Relaxed structures from a DFT study of these cases:
- an inhibitor layer of acetic acid (bound by AcOH → C2H3O2* + ½ H2) on bare TiN(100)
- a full inhibitor layer of acetic acid (bound by AcOH → C2H3O2* + ½ H2) on bare TiN(100)

They can include metastable forms and reference structures, such as a clean host or a free molecule. Learned potentials proposed many of the starting structures, and made any amorphous part.

A slab (80 N and 80 Ti atoms), relaxed in r2SCAN+rVV10 with the first 80 atoms held:
160
Lattice="13.3585 0 0 0 13.3585 0 0 0 25" pbc="T T F"
N 0 0 6
N 6.679 0 6
Ti 4.676 0.668 6
Ti 11.355 0.668 6
N 2.672 1.336 6
N 9.351 1.336 6
Ti 0.668 2.004 6
Ti 7.347 2.004 6
N 5.343 2.672 6
N 12.023 2.672 6
Ti 3.34 3.34 6
Ti 10.019 3.34 6
N 1.336 4.008 6
N 8.015 4.008 6
Ti 6.011 4.676 6
Ti 12.691 4.676 6
N 4.008 5.343 6
N 10.687 5.343 6
Ti 2.004 6.011 6
Ti 8.683 6.011 6
N 0 6.679 6
N 6.679 6.679 6
Ti 4.676 7.347 6
Ti 11.355 7.347 6
N 2.672 8.015 6
N 9.351 8.015 6
Ti 0.668 8.683 6
Ti 7.347 8.683 6
N 5.343 9.351 6
N 12.023 9.351 6
Ti 3.34 10.019 6
Ti 10.019 10.019 6
N 1.336 10.687 6
N 8.015 10.687 6
Ti 6.011 11.355 6
Ti 12.691 11.355 6
N 4.008 12.023 6
N 10.687 12.023 6
Ti 2.004 12.691 6
Ti 8.683 12.691 6
Ti 0 0 8.112
Ti 6.679 0 8.112
N 4.676 0.668 8.112
N 11.355 0.668 8.112
Ti 2.672 1.336 8.112
Ti 9.351 1.336 8.112
N 0.668 2.004 8.112
N 7.347 2.004 8.112
Ti 5.343 2.672 8.112
Ti 12.023 2.672 8.112
N 3.34 3.34 8.112
N 10.019 3.34 8.112
Ti 1.336 4.008 8.112
Ti 8.015 4.008 8.112
N 6.011 4.676 8.112
N 12.691 4.676 8.112
Ti 4.008 5.343 8.112
Ti 10.687 5.343 8.112
N 2.004 6.011 8.112
N 8.683 6.011 8.112
Ti 0 6.679 8.112
Ti 6.679 6.679 8.112
N 4.676 7.347 8.112
N 11.355 7.347 8.112
Ti 2.672 8.015 8.112
Ti 9.351 8.015 8.112
N 0.668 8.683 8.112
N 7.347 8.683 8.112
Ti 5.343 9.351 8.112
Ti 12.023 9.351 8.112
N 3.34 10.019 8.112
N 10.019 10.019 8.112
Ti 1.336 10.687 8.112
Ti 8.015 10.687 8.112
N 6.011 11.355 8.112
N 12.691 11.355 8.112
Ti 4.008 12.023 8.112
Ti 10.687 12.023 8.112
N 2.004 12.691 8.112
N 8.683 12.691 8.112
N 0 0 10.24
N 6.679 0 10.24
Ti 4.676 0.668 10.223
Ti 11.355 0.668 10.223
N 2.672 1.336 10.24
N 9.351 1.336 10.24
Ti 0.668 2.004 10.223
Ti 7.348 2.004 10.223
N 5.343 2.672 10.24
N 12.023 2.672 10.24
Ti 3.34 3.34 10.223
Ti 10.019 3.339 10.223
N 1.336 4.007 10.24
N 8.015 4.008 10.24
Ti 6.011 4.675 10.223
Ti 12.691 4.675 10.223
N 4.008 5.343 10.24
N 10.687 5.343 10.24
Ti 2.004 6.011 10.223
Ti 8.683 6.011 10.223
N 0 6.679 10.24
N 6.679 6.679 10.24
Ti 4.676 7.346 10.222
Ti 11.356 7.347 10.222
N 2.671 8.015 10.24
N 9.351 8.015 10.24
Ti 0.667 8.683 10.223
Ti 7.347 8.683 10.22
N 5.343 9.351 10.241
N 12.023 9.351 10.24
Ti 3.339 10.02 10.222
Ti 10.019 10.018 10.222
N 1.336 10.687 10.24
N 8.015 10.687 10.241
Ti 6.011 11.355 10.22
Ti 12.691 11.354 10.223
N 4.007 12.023 10.24
N 10.687 12.023 10.24
Ti 2.003 12.691 10.222
Ti 8.683 12.691 10.222
Ti 0 0 12.234
Ti 6.68 0 12.233
Ti 2.671 1.336 12.234
Ti 9.352 1.337 12.234
Ti 5.343 2.671 12.234
Ti 12.023 2.672 12.234
Ti 1.335 4.007 12.234
Ti 8.015 4.008 12.234
Ti 4.007 5.342 12.234
Ti 10.687 5.343 12.234
Ti 0.001 6.679 12.234
Ti 6.678 6.68 12.233
Ti 2.672 8.015 12.233
Ti 9.351 8.015 12.233
Ti 5.343 9.351 12.234
Ti 12.023 9.351 12.234
Ti 1.336 10.687 12.234
Ti 8.015 10.687 12.234
Ti 4.007 12.023 12.233
Ti 10.686 12.022 12.233
N 4.676 0.668 12.39
N 11.355 0.668 12.39
N 0.668 2.004 12.39
N 7.347 2.003 12.39
N 3.34 3.339 12.39
N 10.019 3.34 12.39
N 6.011 4.676 12.39
N 12.691 4.676 12.39
N 2.004 6.011 12.39
N 8.683 6.011 12.389
N 4.676 7.348 12.389
N 11.355 7.347 12.389
N 0.668 8.683 12.39
N 7.347 8.683 12.389
N 3.34 10.019 12.389
N 10.019 10.019 12.389
N 6.011 11.355 12.389
N 12.691 11.355 12.39
N 2.004 12.69 12.389
N 8.683 12.69 12.389

A slab (18 C, 27 H, 80 N, 18 O and 80 Ti atoms), relaxed in r2SCAN+rVV10 with the first 80 atoms held:
223
Lattice="13.3585 0 0 0 13.3585 0 0 0 25" pbc="T T F"
N 0 0 6
N 6.679 0 6
Ti 4.676 0.668 6
Ti 11.355 0.668 6
N 2.672 1.336 6
N 9.351 1.336 6
Ti 0.668 2.004 6
Ti 7.347 2.004 6
N 5.343 2.672 6
N 12.023 2.672 6
Ti 3.34 3.34 6
Ti 10.019 3.34 6
N 1.336 4.008 6
N 8.015 4.008 6
Ti 6.011 4.676 6
Ti 12.691 4.676 6
N 4.008 5.343 6
N 10.687 5.343 6
Ti 2.004 6.011 6
Ti 8.683 6.011 6
N 0 6.679 6
N 6.679 6.679 6
Ti 4.676 7.347 6
Ti 11.355 7.347 6
N 2.672 8.015 6
N 9.351 8.015 6
Ti 0.668 8.683 6
Ti 7.347 8.683 6
N 5.343 9.351 6
N 12.023 9.351 6
Ti 3.34 10.019 6
Ti 10.019 10.019 6
N 1.336 10.687 6
N 8.015 10.687 6
Ti 6.011 11.355 6
Ti 12.691 11.355 6
N 4.008 12.023 6
N 10.687 12.023 6
Ti 2.004 12.691 6
Ti 8.683 12.691 6
Ti 0 0 8.112
Ti 6.679 0 8.112
N 4.676 0.668 8.112
N 11.355 0.668 8.112
Ti 2.672 1.336 8.112
Ti 9.351 1.336 8.112
N 0.668 2.004 8.112
N 7.347 2.004 8.112
Ti 5.343 2.672 8.112
Ti 12.023 2.672 8.112
N 3.34 3.34 8.112
N 10.019 3.34 8.112
Ti 1.336 4.008 8.112
Ti 8.015 4.008 8.112
N 6.011 4.676 8.112
N 12.691 4.676 8.112
Ti 4.008 5.343 8.112
Ti 10.687 5.343 8.112
N 2.004 6.011 8.112
N 8.683 6.011 8.112
Ti 0 6.679 8.112
Ti 6.679 6.679 8.112
N 4.676 7.347 8.112
N 11.355 7.347 8.112
Ti 2.672 8.015 8.112
Ti 9.351 8.015 8.112
N 0.668 8.683 8.112
N 7.347 8.683 8.112
Ti 5.343 9.351 8.112
Ti 12.023 9.351 8.112
N 3.34 10.019 8.112
N 10.019 10.019 8.112
Ti 1.336 10.687 8.112
Ti 8.015 10.687 8.112
N 6.011 11.355 8.112
N 12.691 11.355 8.112
Ti 4.008 12.023 8.112
Ti 10.687 12.023 8.112
N 2.004 12.691 8.112
N 8.683 12.691 8.112
Ti 11.365 0.641 10.231
Ti 4.672 0.67 10.223
N 9.354 1.331 10.238
Ti 0.681 2.003 10.22
Ti 7.337 1.998 10.214
N 5.343 2.673 10.248
N 12.022 2.671 10.241
Ti 3.344 3.349 10.222
Ti 10.011 3.362 10.228
Ti 6.02 4.676 10.213
Ti 12.699 4.692 10.24
Ti 2.001 6.013 10.228
Ti 8.683 6.004 10.225
Ti 11.357 7.338 10.23
Ti 4.665 7.356 10.223
Ti 0.667 8.688 10.231
Ti 7.348 8.678 10.227
Ti 3.34 10.025 10.235
Ti 10.017 10.016 10.225
Ti 6.01 11.354 10.217
Ti 12.691 11.357 10.221
Ti 2.002 12.699 10.225
Ti 8.676 12.668 10.231
N 0.003 0.001 10.255
N 2.675 1.343 10.253
N 1.336 4.009 10.259
N 8.015 4.001 10.252
N 4.009 5.349 10.253
N 10.689 5.344 10.262
N 0.003 6.685 10.263
N 6.676 6.68 10.252
N 2.667 8.021 10.261
N 9.352 8.008 10.258
N 12.02 9.35 10.257
N 5.342 9.352 10.257
N 1.338 10.692 10.258
N 8.013 10.678 10.255
N 4.007 12.026 10.256
N 10.684 12.016 10.257
N 6.679 13.355 10.252
Ti 9.357 1.319 12.223
Ti 12.016 2.672 12.228
N 6.014 4.674 12.245
N 6.011 11.356 12.247
N 4.67 0.704 12.286
N 0.644 1.995 12.294
N 7.364 1.97 12.284
N 3.368 3.36 12.294
N 2.017 5.991 12.294
N 8.654 5.987 12.297
N 4.659 7.377 12.288
N 11.379 7.359 12.297
N 7.355 8.645 12.29
N 0.655 8.72 12.299
N 9.988 9.994 12.287
N 12.688 11.36 12.25
N 2.034 12.717 12.288
Ti 13.351 0.002 12.369
N 11.352 0.669 12.378
Ti 2.676 1.36 12.362
Ti 5.358 2.677 12.352
N 10.021 3.325 12.367
Ti 1.341 4.003 12.373
Ti 8.018 3.99 12.361
N 12.691 4.668 12.372
Ti 4.012 5.348 12.355
Ti 10.685 5.338 12.382
Ti 0.006 6.68 12.381
Ti 6.671 6.666 12.357
Ti 2.662 8.036 12.377
Ti 9.344 7.992 12.368
Ti 5.341 9.356 12.367
Ti 12.02 9.359 12.365
N 3.341 10.031 12.367
Ti 1.341 10.707 12.371
Ti 8.013 10.673 12.366
Ti 4.012 12.04 12.366
Ti 10.681 12.016 12.374
N 8.681 12.686 12.366
Ti 6.679 13.351 12.361
O 2.58 1.693 14.398
O 5.67 2.824 14.39
O 1.534 3.686 14.395
O 7.71 3.771 14.386
O 4.311 5.544 14.382
O 10.516 5.676 14.394
O 6.326 6.542 14.386
O 0.327 6.86 14.394
O 9.485 7.675 14.397
O 2.34 7.862 14.394
O 5.692 9.489 14.389
O 11.822 9.653 14.384
O 7.719 10.461 14.382
O 1.215 11.057 14.387
O 10.801 11.655 14.39
O 4.308 12.268 14.386
O 0.213 13.068 14.386
O 6.336 13.239 14.387
C 2.126 2.726 14.969
C 6.707 3.261 14.964
C 5.273 6.134 14.953
C 10.019 6.681 14.973
C 1.34 7.348 14.971
C 6.736 9.914 14.959
C 11.235 10.615 14.96
C 0.803 12.105 14.958
C 5.284 12.832 14.959
C 2.342 2.851 16.45
C 5.131 6.409 16.423
C 6.837 9.734 16.447
C 11.006 10.49 16.439
C 1.071 12.237 16.429
C 5.166 13.066 16.438
C 6.781 3.139 16.461
C 10.101 6.718 16.472
C 1.375 7.277 16.471
H 4.613 7.368 16.512
H 2.057 12.7 16.523
H 4.643 0.66 16.566
H 3.296 3.37 16.585
H 7.353 8.785 16.618
H 10.083 9.919 16.567
H 7.313 2.212 16.69
H 1.882 6.347 16.741
H 10.981 7.31 16.737
H 2.409 1.873 16.92
H 5.787 3.08 16.898
H 1.557 3.452 16.904
H 7.349 3.966 16.882
H 4.52 5.647 16.904
H 10.22 5.715 16.875
H 6.104 6.493 16.901
H 0.367 7.247 16.877
H 9.226 7.211 16.892
H 1.943 8.111 16.878
H 5.85 9.678 16.901
H 11.818 9.936 16.908
H 7.432 10.531 16.89
H 1.108 11.259 16.904
H 10.878 11.469 16.896
H 4.573 12.281 16.904
H 0.335 12.884 16.903
H 6.148 13.144 16.9
